Relaxed structures from a DFT study of these cases:
- MoOCl4 adsorbed on a full inhibitor layer of ethanol (bound by EtOH → C2H5O* + ½ H2; 6.7 per nm²) on bare TiN(100)
- the reaction MoOCl4 → MoOCl3* + Cl* at a full inhibitor layer of ethanol (bound by EtOH → C2H5O* + ½ H2; 6.7 per nm²) on bare TiN(100)
- the reaction [C2H5O]* + MoOCl4 → Cl* + [C2H5O]MoOCl3 at a full inhibitor layer of ethanol (bound by EtOH → C2H5O* + ½ H2; 6.7 per nm²) on bare TiN(100)
- MoOCl4 adsorbed on a full inhibitor layer of ethanol (bound by EtOH → C2H5O* + ½ H2; 6.7 per nm²), less one molecule per cell, on bare TiN(100)
- the reaction [C2H5O]* + MoOCl4 → Cl* + [C2H5O]MoOCl3 at a full inhibitor layer of ethanol (bound by EtOH → C2H5O* + ½ H2; 6.7 per nm²), less one molecule per cell, on bare TiN(100)

They can include metastable forms and reference structures, such as a clean host or a free molecule. Learned potentials proposed many of the starting structures, and made any amorphous part.

A slab (C24Cl4H60MoN80O13Ti80), relaxed in r2SCAN+rVV10 with the first 80 atoms held:
262
Lattice="13.3585 0 0 0 13.3585 0 0 0 30" pbc="T T F"
N 0 0 6
N 6.679 0 6
Ti 4.676 0.668 6
Ti 11.355 0.668 6
N 2.672 1.336 6
N 9.351 1.336 6
Ti 0.668 2.004 6
Ti 7.347 2.004 6
N 5.343 2.672 6
N 12.023 2.672 6
Ti 3.34 3.34 6
Ti 10.019 3.34 6
N 1.336 4.008 6
N 8.015 4.008 6
Ti 6.011 4.676 6
Ti 12.691 4.676 6
N 4.008 5.343 6
N 10.687 5.343 6
Ti 2.004 6.011 6
Ti 8.683 6.011 6
N 0 6.679 6
N 6.679 6.679 6
Ti 4.676 7.347 6
Ti 11.355 7.347 6
N 2.672 8.015 6
N 9.351 8.015 6
Ti 0.668 8.683 6
Ti 7.347 8.683 6
N 5.343 9.351 6
N 12.023 9.351 6
Ti 3.34 10.019 6
Ti 10.019 10.019 6
N 1.336 10.687 6
N 8.015 10.687 6
Ti 6.011 11.355 6
Ti 12.691 11.355 6
N 4.008 12.023 6
N 10.687 12.023 6
Ti 2.004 12.691 6
Ti 8.683 12.691 6
Ti 0 0 8.112
Ti 6.679 0 8.112
N 4.676 0.668 8.112
N 11.355 0.668 8.112
Ti 2.672 1.336 8.112
Ti 9.351 1.336 8.112
N 0.668 2.004 8.112
N 7.347 2.004 8.112
Ti 5.343 2.672 8.112
Ti 12.023 2.672 8.112
N 3.34 3.34 8.112
N 10.019 3.34 8.112
Ti 1.336 4.008 8.112
Ti 8.015 4.008 8.112
N 6.011 4.676 8.112
N 12.691 4.676 8.112
Ti 4.008 5.343 8.112
Ti 10.687 5.343 8.112
N 2.004 6.011 8.112
N 8.683 6.011 8.112
Ti 0 6.679 8.112
Ti 6.679 6.679 8.112
N 4.676 7.347 8.112
N 11.355 7.347 8.112
Ti 2.672 8.015 8.112
Ti 9.351 8.015 8.112
N 0.668 8.683 8.112
N 7.347 8.683 8.112
Ti 5.343 9.351 8.112
Ti 12.023 9.351 8.112
N 3.34 10.019 8.112
N 10.019 10.019 8.112
Ti 1.336 10.687 8.112
Ti 8.015 10.687 8.112
N 6.011 11.355 8.112
N 12.691 11.355 8.112
Ti 4.008 12.023 8.112
Ti 10.687 12.023 8.112
N 2.004 12.691 8.112
N 8.683 12.691 8.112
Ti 4.673 0.628 10.213
Ti 11.378 0.672 10.237
Ti 0.659 1.98 10.228
Ti 7.348 2.005 10.225
N 5.346 2.67 10.241
Ti 3.344 3.332 10.22
Ti 10.032 3.367 10.225
N 1.331 4.011 10.243
Ti 12.65 4.646 10.214
Ti 6.016 4.713 10.217
Ti 2.043 6.042 10.212
Ti 8.675 5.972 10.219
N 0.002 6.668 10.238
Ti 4.663 7.316 10.218
Ti 11.35 7.357 10.221
N 9.348 8.014 10.243
Ti 0.658 8.687 10.219
Ti 7.348 8.686 10.218
N 12.02 9.349 10.247
N 5.344 9.35 10.24
Ti 3.342 10.014 10.218
Ti 10.035 10.045 10.221
N 1.331 10.696 10.244
Ti 12.657 11.349 10.233
Ti 6.025 11.389 10.213
Ti 2.022 12.716 10.226
Ti 8.677 12.651 10.223
N 6.687 0.005 10.253
N 2.676 1.339 10.254
N 9.357 1.334 10.25
N 12.023 2.666 10.264
N 8.013 4.001 10.26
N 4.009 5.337 10.261
N 10.682 5.35 10.267
N 6.68 6.686 10.259
N 2.67 8.023 10.254
N 8.016 10.68 10.26
N 4.009 12.013 10.253
N 10.685 12.03 10.269
N 0.005 13.348 10.27
Ti 9.355 1.347 12.215
Ti 5.346 2.671 12.206
Ti 1.343 3.996 12.206
Ti 13.354 6.694 12.206
Ti 9.351 8.023 12.212
Ti 5.338 9.348 12.206
Ti 1.333 10.676 12.214
N 4.691 0.667 12.291
N 11.356 0.682 12.301
N 0.682 2.016 12.312
N 7.349 2 12.301
N 3.342 3.342 12.291
N 10.018 3.33 12.312
N 6.009 4.667 12.303
N 12.703 4.69 12.311
N 1.988 6.005 12.32
N 8.67 6.025 12.298
N 4.666 7.363 12.293
N 11.358 7.358 12.3
N 0.661 8.682 12.303
N 7.344 8.685 12.281
N 3.335 10.007 12.307
N 10.021 10.002 12.314
N 6.01 11.342 12.277
N 12.69 11.331 12.301
N 2.018 12.676 12.279
N 8.675 12.701 12.283
Ti 0.005 0.016 12.433
Ti 2.708 1.32 12.545
Ti 12.031 2.694 12.645
Ti 7.993 4.007 12.572
Ti 3.993 5.342 12.562
Ti 10.689 5.348 12.551
Ti 6.687 6.691 12.55
Ti 2.668 8.026 12.574
Ti 12.022 9.336 12.64
Ti 7.993 10.665 12.595
Ti 4.023 12.003 12.582
Ti 10.679 12.008 12.566
Ti 6.697 13.357 12.573
O 2.801 1.429 14.339
O 6.653 0.103 14.372
O 12.057 2.813 14.411
O 7.976 3.915 14.365
O 4.03 5.226 14.368
O 10.595 5.554 14.352
O 6.611 6.894 14.351
O 2.551 7.992 14.372
O 12.105 9.333 14.424
O 7.916 10.634 14.352
O 3.944 11.866 14.358
O 10.544 12.229 14.354
H 10.61 0.881 14.716
Cl 0.081 13.252 14.737
H 10.122 7.489 14.828
H 6.006 8.792 14.85
H 9.026 0.082 14.965
H 6.165 1.939 15.116
H 1.099 2.223 15.087
H 4.662 3.442 15.146
H 8.823 6.286 15.059
H 4.823 7.496 15.128
H 2.884 10.276 15.07
C 10.113 13.339 15.11
H 4.901 0.694 15.232
H 2.532 3.269 15.167
C 9.899 6.461 15.174
H 0.762 7.428 15.189
C 5.887 7.747 15.201
C 5.976 0.875 15.337
C 2.17 2.239 15.289
H 8.496 2.184 15.314
H 5.791 4.798 15.302
H 2.092 6.253 15.321
H 0.448 10.013 15.341
H 9.652 3.521 15.426
C 4.734 4.521 15.362
C 1.842 7.318 15.382
C 3.143 11.299 15.375
C 8.587 3.271 15.45
H 0.709 4.29 15.506
H 12.556 5.208 15.511
C 12.726 9.953 15.539
H 2.22 11.885 15.452
H 12.356 10.979 15.602
C 7.935 10.747 15.743
C 12.279 3.094 15.768
H 10.035 10.411 15.894
C 13.081 4.367 15.961
H 9.066 8.944 16.024
H 7.98 11.808 16
H 6.988 10.358 16.139
H 12.776 2.228 16.217
H 11.309 3.191 16.27
C 9.118 9.996 16.305
C 10.312 6.33 16.628
C 6.376 7.638 16.632
H 4.822 10.741 16.603
C 10.446 13.223 16.585
C 6.442 0.553 16.742
C 2.437 1.74 16.694
C 4.171 4.801 16.742
C 2.193 7.871 16.748
H 7.416 7.948 16.719
C 3.876 11.281 16.697
H 11.517 13.073 16.718
H 2.088 0.7 16.751
H 6.926 3.344 16.832
C 7.96 3.683 16.767
H 3.12 4.516 16.812
H 11.346 6.631 16.778
H 12.868 8.189 16.784
C 12.468 9.202 16.825
H 7.509 0.753 16.868
H 3.501 1.749 16.939
H 7.974 4.769 16.872
H 3.273 7.838 16.9
H 1.867 8.906 16.853
H 13.213 4.558 17.03
H 10.2 5.299 16.965
H 4.248 5.86 16.983
H 6.299 6.607 16.98
H 11.402 9.139 17.035
H 4.084 12.294 17.042
H 6.255 12.865 16.976
H 10.172 0.792 17.095
H 9.912 12.403 17.064
H 9.681 6.962 17.257
H 5.774 8.269 17.29
H 1.909 2.354 17.427
H 9.14 10.065 17.396
H 5.895 1.159 17.469
H 4.725 4.238 17.498
H 1.718 7.28 17.534
H 3.268 10.788 17.457
H 8.513 3.246 17.601
H 12.95 9.73 17.651
O 0.797 12.03 17.672
Mo 0.977 13.126 18.915
Cl 12.88 1.541 19.004
Cl 3.076 0.116 19.751
Cl 0.101 11.961 20.663

A slab (C24Cl4H60MoN80O13Ti80, net moment 1.5 μB), relaxed in r2SCAN+rVV10 with the first 80 atoms held:
262
Lattice="13.3585 0 0 0 13.3585 0 0 0 30" pbc="T T F"
N 0 0 6
N 6.679 0 6
Ti 4.676 0.668 6
Ti 11.355 0.668 6
N 2.672 1.336 6
N 9.351 1.336 6
Ti 0.668 2.004 6
Ti 7.347 2.004 6
N 5.343 2.672 6
N 12.023 2.672 6
Ti 3.34 3.34 6
Ti 10.019 3.34 6
N 1.336 4.008 6
N 8.015 4.008 6
Ti 6.011 4.676 6
Ti 12.691 4.676 6
N 4.008 5.343 6
N 10.687 5.343 6
Ti 2.004 6.011 6
Ti 8.683 6.011 6
N 0 6.679 6
N 6.679 6.679 6
Ti 4.676 7.347 6
Ti 11.355 7.347 6
N 2.672 8.015 6
N 9.351 8.015 6
Ti 0.668 8.683 6
Ti 7.347 8.683 6
N 5.343 9.351 6
N 12.023 9.351 6
Ti 3.34 10.019 6
Ti 10.019 10.019 6
N 1.336 10.687 6
N 8.015 10.687 6
Ti 6.011 11.355 6
Ti 12.691 11.355 6
N 4.008 12.023 6
N 10.687 12.023 6
Ti 2.004 12.691 6
Ti 8.683 12.691 6
Ti 0 0 8.112
Ti 6.679 0 8.112
N 4.676 0.668 8.112
N 11.355 0.668 8.112
Ti 2.672 1.336 8.112
Ti 9.351 1.336 8.112
N 0.668 2.004 8.112
N 7.347 2.004 8.112
Ti 5.343 2.672 8.112
Ti 12.023 2.672 8.112
N 3.34 3.34 8.112
N 10.019 3.34 8.112
Ti 1.336 4.008 8.112
Ti 8.015 4.008 8.112
N 6.011 4.676 8.112
N 12.691 4.676 8.112
Ti 4.008 5.343 8.112
Ti 10.687 5.343 8.112
N 2.004 6.011 8.112
N 8.683 6.011 8.112
Ti 0 6.679 8.112
Ti 6.679 6.679 8.112
N 4.676 7.347 8.112
N 11.355 7.347 8.112
Ti 2.672 8.015 8.112
Ti 9.351 8.015 8.112
N 0.668 8.683 8.112
N 7.347 8.683 8.112
Ti 5.343 9.351 8.112
Ti 12.023 9.351 8.112
N 3.34 10.019 8.112
N 10.019 10.019 8.112
Ti 1.336 10.687 8.112
Ti 8.015 10.687 8.112
N 6.011 11.355 8.112
N 12.691 11.355 8.112
Ti 4.008 12.023 8.112
Ti 10.687 12.023 8.112
N 2.004 12.691 8.112
N 8.683 12.691 8.112
Ti 4.671 0.629 10.215
Ti 11.379 0.672 10.236
N 9.357 1.334 10.25
Ti 0.662 1.979 10.228
Ti 7.348 2.006 10.225
N 5.346 2.67 10.242
Ti 3.343 3.331 10.222
Ti 10.03 3.367 10.223
N 1.331 4.011 10.244
Ti 12.65 4.646 10.214
Ti 6.015 4.713 10.218
Ti 2.044 6.042 10.212
Ti 8.676 5.972 10.219
N 0.003 6.669 10.238
Ti 4.663 7.316 10.219
Ti 11.35 7.356 10.221
N 9.348 8.014 10.243
Ti 0.659 8.687 10.219
Ti 7.347 8.685 10.217
N 12.02 9.349 10.247
N 5.344 9.35 10.24
Ti 3.342 10.014 10.218
Ti 10.035 10.045 10.219
N 1.331 10.697 10.244
Ti 12.659 11.35 10.232
Ti 6.025 11.389 10.212
Ti 2.023 12.718 10.228
Ti 8.677 12.651 10.222
N 6.686 0.005 10.252
N 2.676 1.339 10.256
N 12.023 2.666 10.263
N 8.012 4.001 10.26
N 4.009 5.336 10.262
N 10.682 5.35 10.266
N 6.68 6.686 10.259
N 2.67 8.023 10.254
N 8.016 10.68 10.258
N 4.009 12.014 10.253
N 10.685 12.03 10.268
N 0.005 13.348 10.271
Ti 9.355 1.346 12.214
Ti 5.346 2.67 12.207
Ti 1.342 3.996 12.207
Ti 13.355 6.694 12.205
Ti 9.353 8.024 12.211
Ti 5.338 9.348 12.206
Ti 1.334 10.677 12.215
N 4.692 0.668 12.291
N 11.356 0.683 12.298
N 0.682 2.016 12.313
N 7.349 2 12.301
N 3.342 3.341 12.293
N 10.016 3.33 12.308
N 6.009 4.667 12.304
N 12.703 4.692 12.307
N 1.987 6.006 12.322
N 8.671 6.025 12.299
N 4.667 7.363 12.293
N 11.357 7.357 12.3
N 0.662 8.682 12.302
N 7.345 8.685 12.28
N 3.335 10.009 12.305
N 10.02 10.001 12.311
N 6.01 11.342 12.276
N 12.691 11.332 12.298
N 2.018 12.677 12.281
N 8.675 12.7 12.28
Ti 0.004 0.017 12.44
Ti 2.706 1.324 12.573
Ti 12.03 2.694 12.635
Ti 7.994 4.005 12.576
Ti 3.992 5.341 12.567
Ti 10.686 5.348 12.555
Ti 6.688 6.69 12.551
Ti 2.669 8.029 12.576
Ti 12.024 9.338 12.636
Ti 7.993 10.664 12.595
Ti 4.025 12.003 12.583
Ti 10.678 12.006 12.562
Ti 6.699 13.355 12.569
O 10.538 12.229 14.347
O 6.664 0.094 14.368
O 2.8 1.426 14.355
O 12.05 2.82 14.399
O 7.982 3.911 14.367
O 4.027 5.226 14.37
O 10.597 5.545 14.355
O 6.616 6.896 14.352
O 2.56 8.009 14.373
O 12.102 9.343 14.415
O 7.919 10.628 14.351
O 3.948 11.866 14.357
H 10.603 0.883 14.703
Cl 0.071 13.25 14.735
H 6.025 8.798 14.848
H 9.017 0.084 14.948
H 10.225 7.485 14.887
H 6.15 1.918 15.125
H 8.856 6.35 15.062
H 4.831 7.512 15.125
H 2.788 10.344 15.065
C 10.104 13.342 15.098
H 4.69 3.471 15.183
C 9.939 6.463 15.197
H 0.78 7.431 15.195
C 5.897 7.755 15.201
H 4.917 0.645 15.257
C 5.988 0.849 15.346
H 1.171 2.107 15.332
H 8.482 2.178 15.323
H 2.553 3.221 15.271
H 0.768 4.283 15.267
H 5.79 4.85 15.319
C 2.256 2.174 15.41
C 4.739 4.554 15.381
H 12.664 5.276 15.372
H 2.129 6.284 15.359
C 1.86 7.345 15.397
H 0.402 10.031 15.403
C 3.132 11.338 15.384
C 8.571 3.264 15.463
H 9.637 3.513 15.462
H 2.259 11.988 15.499
C 12.679 9.928 15.571
C 12.32 3.184 15.726
C 7.938 10.747 15.742
H 12.279 10.94 15.671
C 13.188 4.426 15.804
H 10.036 10.406 15.899
H 9.062 8.941 16.03
H 7.991 11.809 15.991
H 6.988 10.367 16.139
H 12.786 2.328 16.225
H 11.369 3.369 16.24
C 9.117 9.994 16.308
C 6.381 7.643 16.633
H 4.786 10.607 16.554
C 10.433 13.231 16.573
C 6.486 0.533 16.742
C 10.317 6.262 16.652
H 7.427 7.933 16.72
H 12.841 8.11 16.73
C 3.896 11.228 16.684
H 11.503 13.073 16.706
H 2.453 0.596 16.843
H 7.554 0.736 16.843
C 2.702 1.657 16.759
H 6.884 3.326 16.813
C 7.915 3.676 16.766
H 3.127 4.52 16.835
H 0.071 4.644 16.848
C 4.165 4.849 16.753
H 11.372 6.465 16.823
C 2.194 7.934 16.752
H 1.834 8.96 16.842
C 12.408 9.106 16.81
H 3.778 1.773 16.904
H 7.915 4.762 16.865
H 3.274 7.938 16.904
H 10.108 5.24 16.968
H 4.196 5.918 16.961
H 6.282 6.618 16.989
H 11.339 8.999 16.982
H 4.204 12.211 17.04
H 6.308 12.844 16.982
H 10.169 0.806 17.078
H 9.892 12.419 17.058
H 9.737 6.935 17.288
H 5.791 8.291 17.286
H 9.139 10.067 17.399
H 5.956 1.14 17.479
H 4.743 4.335 17.524
H 1.738 7.341 17.548
H 3.265 10.779 17.453
H 2.188 2.196 17.557
H 8.457 3.249 17.613
O 0.753 11.842 17.557
H 12.845 9.605 17.677
Cl 12.943 1.372 18.903
Mo 0.624 12.677 19.009
Cl 2.586 12.844 20.168
Cl 12.526 11.508 20.329

A slab (C24H60N80O12Ti80), relaxed in r2SCAN+rVV10 with the first 80 atoms held:
256
Lattice="13.3585 0 0 0 13.3585 0 0 0 25" pbc="T T F"
N 0 0 6
N 6.679 0 6
Ti 4.676 0.668 6
Ti 11.355 0.668 6
N 2.672 1.336 6
N 9.351 1.336 6
Ti 0.668 2.004 6
Ti 7.347 2.004 6
N 5.343 2.672 6
N 12.023 2.672 6
Ti 3.34 3.34 6
Ti 10.019 3.34 6
N 1.336 4.008 6
N 8.015 4.008 6
Ti 6.011 4.676 6
Ti 12.691 4.676 6
N 4.008 5.343 6
N 10.687 5.343 6
Ti 2.004 6.011 6
Ti 8.683 6.011 6
N 0 6.679 6
N 6.679 6.679 6
Ti 4.676 7.347 6
Ti 11.355 7.347 6
N 2.672 8.015 6
N 9.351 8.015 6
Ti 0.668 8.683 6
Ti 7.347 8.683 6
N 5.343 9.351 6
N 12.023 9.351 6
Ti 3.34 10.019 6
Ti 10.019 10.019 6
N 1.336 10.687 6
N 8.015 10.687 6
Ti 6.011 11.355 6
Ti 12.691 11.355 6
N 4.008 12.023 6
N 10.687 12.023 6
Ti 2.004 12.691 6
Ti 8.683 12.691 6
Ti 0 0 8.112
Ti 6.679 0 8.112
N 4.676 0.668 8.112
N 11.355 0.668 8.112
Ti 2.672 1.336 8.112
Ti 9.351 1.336 8.112
N 0.668 2.004 8.112
N 7.347 2.004 8.112
Ti 5.343 2.672 8.112
Ti 12.023 2.672 8.112
N 3.34 3.34 8.112
N 10.019 3.34 8.112
Ti 1.336 4.008 8.112
Ti 8.015 4.008 8.112
N 6.011 4.676 8.112
N 12.691 4.676 8.112
Ti 4.008 5.343 8.112
Ti 10.687 5.343 8.112
N 2.004 6.011 8.112
N 8.683 6.011 8.112
Ti 0 6.679 8.112
Ti 6.679 6.679 8.112
N 4.676 7.347 8.112
N 11.355 7.347 8.112
Ti 2.672 8.015 8.112
Ti 9.351 8.015 8.112
N 0.668 8.683 8.112
N 7.347 8.683 8.112
Ti 5.343 9.351 8.112
Ti 12.023 9.351 8.112
N 3.34 10.019 8.112
N 10.019 10.019 8.112
Ti 1.336 10.687 8.112
Ti 8.015 10.687 8.112
N 6.011 11.355 8.112
N 12.691 11.355 8.112
Ti 4.008 12.023 8.112
Ti 10.687 12.023 8.112
N 2.004 12.691 8.112
N 8.683 12.691 8.112
Ti 4.67 0.641 10.219
Ti 11.351 0.685 10.224
N 9.349 1.337 10.246
Ti 0.668 2.005 10.215
Ti 7.347 2.003 10.227
N 5.345 2.672 10.241
Ti 3.341 3.325 10.22
Ti 10.026 3.373 10.228
N 1.331 4.019 10.235
Ti 6.017 4.709 10.224
Ti 12.645 4.65 10.221
Ti 2.042 6.038 10.211
Ti 8.674 5.972 10.225
N 0.001 6.667 10.236
Ti 4.672 7.319 10.221
Ti 11.348 7.353 10.229
N 9.347 8.014 10.247
Ti 0.669 8.681 10.214
Ti 7.346 8.682 10.231
N 5.348 9.351 10.241
Ti 3.346 10.004 10.216
Ti 10.024 10.047 10.22
N 1.334 10.698 10.231
Ti 12.65 11.33 10.208
Ti 6.024 11.389 10.222
Ti 2.043 12.72 10.208
Ti 8.677 12.654 10.223
N 0.002 13.349 10.231
N 6.683 0.006 10.26
N 2.675 1.339 10.255
N 12.019 2.669 10.26
N 8.011 4 10.266
N 4.01 5.335 10.265
N 10.682 5.352 10.274
N 6.682 6.684 10.262
N 2.676 8.018 10.254
N 12.019 9.345 10.259
N 8.014 10.68 10.266
N 4.013 12.014 10.264
N 10.683 12.032 10.265
Ti 13.355 0.015 12.198
Ti 9.358 1.343 12.216
Ti 5.331 2.668 12.212
Ti 1.343 3.987 12.202
Ti -0.001 6.692 12.204
Ti 9.35 8.028 12.217
Ti 5.342 9.347 12.215
Ti 1.344 10.671 12.199
N 4.672 0.677 12.314
N 11.365 0.684 12.309
N 0.672 2.002 12.293
N 7.344 2 12.296
N 3.325 3.32 12.308
N 10.022 3.335 12.324
N 6.005 4.663 12.297
N 12.703 4.683 12.33
N 1.989 6.009 12.313
N 8.674 6.016 12.301
N 4.674 7.357 12.316
N 11.359 7.362 12.325
N 0.674 8.682 12.291
N 7.345 8.681 12.308
N 3.331 10.005 12.293
N 10.026 10.008 12.32
N 6.016 11.345 12.288
N 12.708 11.366 12.297
N 1.991 12.684 12.308
N 8.684 12.703 12.3
Ti 3.989 5.352 12.532
Ti 12.036 9.359 12.546
Ti 3.998 12.031 12.513
Ti 10.697 12.017 12.538
Ti 6.695 0.001 12.575
Ti 2.66 1.327 12.582
Ti 12.035 2.676 12.586
Ti 7.999 3.983 12.602
Ti 10.672 5.357 12.588
Ti 6.696 6.668 12.577
Ti 2.671 8.022 12.561
Ti 8.004 10.684 12.599
O 4.035 11.798 14.338
O 6.67 0.11 14.376
O 2.527 1.179 14.396
O 12.179 2.729 14.402
O 7.97 3.927 14.375
O 3.984 5.143 14.355
O 10.691 5.579 14.404
O 6.68 6.761 14.387
O 2.557 7.959 14.385
O 12.258 9.486 14.362
O 7.976 10.66 14.378
O 10.697 12.21 14.355
H 4.504 9.806 14.492
H 4.4 3.15 14.62
H 10.512 0.864 14.713
H 13.089 4.502 14.851
H 1.724 6.17 14.926
H 11.11 7.516 14.935
H 0.83 9.969 14.866
H 1.911 12.646 14.875
H 12.994 11.297 14.953
C 4.607 4.129 15.096
H 5.688 4.296 15.072
H 0.685 7.607 15.122
C 4.63 10.756 15.052
H 5.704 10.955 15.139
H 0.75 0.591 15.229
H 4.976 0.874 15.221
C 1.713 7.226 15.236
H 4.936 7.443 15.205
H 6.29 8.594 15.189
C 13.148 10.227 15.15
H 9.15 13.207 15.244
C 10.246 13.256 15.174
C 1.817 0.312 15.251
H 6.424 1.904 15.317
H 12.36 6.349 15.306
C 11.27 6.498 15.297
H 10.183 9.527 15.33
C 6.061 0.867 15.388
C 12.661 3.63 15.365
C 6.019 7.54 15.351
H 8.825 8.37 15.38
H 10.069 2.989 15.63
H 1.227 2.739 15.715
C 8.223 4.076 15.738
C 8.274 10.418 15.717
C 9.251 9.272 15.836
H 11.813 3.993 15.948
H 8.646 5.069 15.896
H 8.68 2.013 16.129
C 9.156 2.99 16.226
H 8.689 11.33 16.16
C 0.337 3.02 16.277
H 7.27 4.03 16.284
H 7.342 10.194 16.256
H 2.908 10.411 16.288
C 3.984 10.549 16.407
H 11.98 13.231 16.448
H 3.01 3.913 16.525
C 4.09 4.062 16.519
C 10.892 13.187 16.545
C 12.943 9.943 16.626
H 3.403 0.066 16.665
C 2.358 0.374 16.664
C 10.75 6.371 16.717
C 2.151 7.326 16.682
C 6.382 0.294 16.755
H 13.302 2.136 16.783
H 9.686 6.596 16.77
H 3.176 6.967 16.783
C 6.408 7.123 16.756
H 13.073 8.881 16.84
H 6.035 12.621 16.826
H 7.458 0.302 16.941
H 6.2 6.064 16.911
H 7.471 7.291 16.937
H 9.466 9.05 16.884
H 4.391 9.654 16.884
H 11.936 10.236 16.925
H 4.556 3.225 17.046
H 0.623 3.751 17.038
H 2.103 8.354 17.041
H 2.293 1.381 17.077
H 4.314 4.981 17.064
H 10.911 5.372 17.126
H 4.156 11.401 17.065
H 10.631 12.256 17.052
H 10.567 0.667 17.165
H 0.303 10.508 17.225
H 9.41 3.148 17.278
H 1.506 6.708 17.313
H 1.798 13.053 17.312
H 11.275 7.089 17.353
H 5.894 0.879 17.539
H 5.84 7.697 17.492
